Relaxed structures from a DFT study of SiCl4 adsorbed on bare α-Al2O3(1-102)

They can include metastable forms and reference structures, such as a clean host or a free molecule. Learned potentials proposed many of the starting structures, and made any amorphous part.

A slab (Al60Cl4O90Si), relaxed in r2SCAN+rVV10 with the first 50 atoms held:
155
Lattice="10.7983 0 0 0.6738 11.2722 0 0 0 30" pbc="T T F"
O 1.942 0.214 5
O 6.597 0.615 5
O 8.556 2.468 5
O 2.412 2.869 5
O 4.371 4.723 5
O 9.026 5.123 5
O 10.985 6.977 5
O 4.841 7.378 5
O 6.8 9.231 5
O 0.657 9.632 5
Al 8.32 0.701 5.405
Al 1.066 1.7 5.405
Al 4.136 2.955 5.405
Al 7.68 3.955 5.405
Al 10.749 5.21 5.405
Al 3.495 6.209 5.405
Al 6.565 7.464 5.405
Al 10.109 8.464 5.405
Al 2.38 9.719 5.405
Al 5.924 10.718 5.405
O 10.227 0.906 5.92
O 4.373 1.151 5.92
O 6.042 3.16 5.92
O 10.987 3.405 5.92
O 1.858 5.415 5.92
O 6.802 5.66 5.92
O 8.472 7.669 5.92
O 2.618 7.914 5.92
O 4.287 9.924 5.92
O 9.231 10.169 5.92
Al 2.884 0.315 6.686
Al 6.163 1.457 6.686
Al 9.498 2.569 6.686
Al 1.978 3.712 6.686
Al 5.314 4.824 6.686
Al 8.592 5.966 6.686
Al 1.129 7.078 6.686
Al 4.408 8.221 6.686
Al 7.743 9.333 6.686
Al 11.021 10.475 6.686
O 7.975 1.323 7.135
O 1.775 1.754 7.135
O 3.791 3.577 7.135
O 8.389 4.008 7.135
O 10.404 5.831 7.135
O 4.204 6.263 7.135
O 6.22 8.086 7.135
O 10.818 8.517 7.135
O 2.035 10.34 7.135
O 6.633 10.772 7.135
O 5.484 1.727 8.412
O 10.091 2.15 8.407
O 1.308 3.977 8.409
O 5.905 4.404 8.414
O 7.914 6.23 8.409
O 1.728 6.658 8.411
O 3.735 8.494 8.412
O 8.34 8.913 8.409
O 10.347 10.745 8.409
O 4.15 11.176 8.414
Al 8.589 0.922 8.801
Al 1.105 2.057 8.795
Al 4.408 3.182 8.807
Al 7.714 4.309 8.801
Al 11.028 5.43 8.801
Al 3.538 6.562 8.806
Al 6.836 7.686 8.804
Al 10.149 8.812 8.802
Al 2.659 9.955 8.805
Al 5.958 11.072 8.804
O 7.095 0.095 9.493
O 1.238 0.358 9.513
O 2.911 2.357 9.523
O 7.844 2.6 9.495
O 9.526 4.602 9.49
O 3.659 4.851 9.514
O 5.341 6.852 9.496
O 10.282 7.103 9.493
O 1.16 9.118 9.489
O 6.092 9.362 9.494
Al 3.041 0.651 10.226
Al 6.347 1.771 10.193
Al 9.637 2.896 10.178
Al 2.179 4.02 10.215
Al 5.471 5.145 10.201
Al 8.784 6.271 10.187
Al 1.289 7.411 10.184
Al 4.596 8.537 10.19
Al 7.9 9.658 10.183
Al 11.209 10.784 10.185
O 0.655 2.8 10.55
O 4.852 0.542 10.581
O 9.461 0.972 10.582
O 5.26 3.222 10.591
O 7.281 5.043 10.582
O 1.095 5.465 10.583
O 3.097 7.314 10.573
O 7.705 7.726 10.575
O 9.709 9.559 10.572
O 3.516 10.003 10.588
O 9.406 5.865 11.85
O 0.615 7.708 11.841
O 7.238 9.951 11.85
O 1.028 10.393 11.848
O 2.392 0.978 11.933
O 6.975 1.374 11.852
O 9.004 3.185 11.861
O 4.789 5.439 11.858
O 5.218 8.126 11.851
O 2.737 3.572 11.963
Al 1.23 2.373 12.211
Al 5.464 0.12 12.297
Al 8.778 1.238 12.305
Al 4.575 3.476 12.337
Al 7.882 4.619 12.31
Al 0.415 5.732 12.299
Al 3.701 6.895 12.295
Al 7.029 7.993 12.302
Al 10.307 9.137 12.296
Al 2.833 10.257 12.316
O 2.201 6.078 13.028
O 4.647 10.53 13.042
O 10.618 1.549 13.094
O 4.729 1.777 13.068
O 6.393 3.792 13.077
O 0.571 3.977 13.071
O 7.154 6.289 13.065
O 8.821 8.3 13.061
O 2.966 8.552 13.066
O 9.586 10.809 13.064
Al 6.623 1.986 13.596
Al 9.707 3.236 13.611
Al 5.517 5.496 13.587
Al 9.057 6.496 13.579
Al 1.329 7.755 13.572
Al 4.875 8.745 13.591
Al 7.948 9.999 13.583
Al 0.676 10.998 13.589
Al 3.195 0.855 13.739
Al 2.406 4.373 13.715
O 6.405 0.212 13.971
O 8.358 2.067 13.984
O 4.169 4.335 13.984
O 8.832 4.728 13.984
O 10.782 6.576 13.959
O 4.635 6.981 13.982
O 6.6 8.831 13.983
O 11.239 9.23 13.978
O 2.389 11.076 13.97
O 2.406 2.46 14.39
Cl 1.538 4.626 15.859
Cl 3.823 0.64 15.953
Si 2.509 2.539 16.045
Cl 0.904 1.673 16.969
Cl 3.909 3.354 17.312

A slab (Al60Cl4O90Si), relaxed in r2SCAN+rVV10 with the first 50 atoms held:
155
Lattice="10.7983 0 0 0.6738 11.2722 0 0 0 30" pbc="T T F"
O 1.942 0.214 5
O 6.597 0.615 5
O 8.556 2.468 5
O 2.412 2.869 5
O 4.371 4.723 5
O 9.026 5.123 5
O 10.985 6.977 5
O 4.841 7.378 5
O 6.8 9.231 5
O 0.657 9.632 5
Al 8.32 0.701 5.405
Al 1.066 1.7 5.405
Al 4.136 2.955 5.405
Al 7.68 3.955 5.405
Al 10.749 5.21 5.405
Al 3.495 6.209 5.405
Al 6.565 7.464 5.405
Al 10.109 8.464 5.405
Al 2.38 9.719 5.405
Al 5.924 10.718 5.405
O 10.227 0.906 5.92
O 4.373 1.151 5.92
O 6.042 3.16 5.92
O 10.987 3.405 5.92
O 1.858 5.415 5.92
O 6.802 5.66 5.92
O 8.472 7.669 5.92
O 2.618 7.914 5.92
O 4.287 9.924 5.92
O 9.231 10.169 5.92
Al 2.884 0.315 6.686
Al 6.163 1.457 6.686
Al 9.498 2.569 6.686
Al 1.978 3.712 6.686
Al 5.314 4.824 6.686
Al 8.592 5.966 6.686
Al 1.129 7.078 6.686
Al 4.408 8.221 6.686
Al 7.743 9.333 6.686
Al 11.021 10.475 6.686
O 7.975 1.323 7.135
O 1.775 1.754 7.135
O 3.791 3.577 7.135
O 8.389 4.008 7.135
O 10.404 5.831 7.135
O 4.204 6.263 7.135
O 6.22 8.086 7.135
O 10.818 8.517 7.135
O 2.035 10.34 7.135
O 6.633 10.772 7.135
O 5.483 1.724 8.412
O 10.098 2.151 8.411
O 1.303 3.976 8.415
O 5.91 4.409 8.408
O 7.917 6.236 8.41
O 1.722 6.662 8.412
O 3.728 8.485 8.407
O 8.342 8.918 8.414
O 10.351 10.742 8.415
O 4.148 11.172 8.409
Al 8.596 0.924 8.805
Al 1.105 2.052 8.807
Al 4.406 3.182 8.805
Al 7.72 4.306 8.804
Al 11.021 5.435 8.804
Al 3.529 6.556 8.8
Al 6.842 7.692 8.802
Al 10.153 8.825 8.807
Al 2.655 9.946 8.796
Al 5.956 11.069 8.802
O 7.092 0.094 9.495
O 1.24 0.347 9.523
O 2.911 2.344 9.512
O 7.85 2.599 9.491
O 9.527 4.605 9.495
O 3.658 4.853 9.496
O 5.34 6.859 9.493
O 10.277 7.113 9.496
O 1.162 9.122 9.516
O 6.09 9.361 9.491
Al 3.031 0.651 10.215
Al 6.353 1.772 10.182
Al 9.66 2.899 10.192
Al 2.16 4.019 10.2
Al 5.471 5.152 10.185
Al 8.779 6.28 10.191
Al 1.28 7.403 10.192
Al 4.603 8.517 10.177
Al 7.899 9.662 10.193
Al 11.215 10.789 10.229
O 4.834 0.54 10.582
O 9.457 0.97 10.578
O 0.672 2.786 10.591
O 5.273 3.229 10.57
O 7.278 5.055 10.577
O 1.084 5.477 10.582
O 3.091 7.311 10.583
O 7.697 7.736 10.581
O 9.717 9.566 10.592
O 3.524 9.98 10.55
O 6.966 1.374 11.839
O 8.984 3.201 11.851
O 2.785 3.617 11.858
O 4.797 5.455 11.851
O 9.391 5.886 11.857
O 0.615 7.703 11.855
O 5.192 8.144 11.861
O 7.205 9.952 11.852
O 1.047 10.427 11.935
O 2.35 0.872 11.963
Al 2.851 10.227 12.211
Al 5.43 0.121 12.297
Al 8.769 1.249 12.293
Al 1.261 2.355 12.337
Al 4.597 3.507 12.294
Al 7.873 4.634 12.306
Al 0.401 5.74 12.309
Al 3.69 6.889 12.304
Al 7.009 8.002 12.31
Al 10.303 9.134 12.321
O 4.736 1.806 13.028
O 9.538 10.799 13.042
O 10.556 1.545 13.067
O 6.381 3.807 13.061
O 0.531 4.043 13.074
O 2.2 6.061 13.068
O 7.135 6.302 13.074
O 8.8 8.306 13.076
O 2.938 8.596 13.096
O 4.551 10.557 13.071
Al 6.612 1.998 13.569
Al 9.688 3.242 13.594
Al 2.433 4.252 13.588
Al 5.504 5.505 13.59
Al 9.043 6.502 13.592
Al 1.315 7.745 13.593
Al 4.847 8.763 13.611
Al 7.918 10.011 13.587
Al 3.202 1.035 13.717
Al 11.3 11.031 13.74
O 6.367 0.227 13.959
O 8.327 2.082 13.967
O 2.204 2.489 13.985
O 4.158 4.337 13.983
O 8.809 4.733 13.986
O 10.768 6.578 13.986
O 4.614 6.992 13.983
O 6.57 8.85 13.988
O 11.235 9.218 13.974
O 2.277 11.258 14.393
Cl 3.888 0.453 15.862
Si 1.609 0.123 16.047
Cl 10.1 0.17 15.953
Cl 2.441 9.587 16.989
Cl 1.519 1.752 17.299
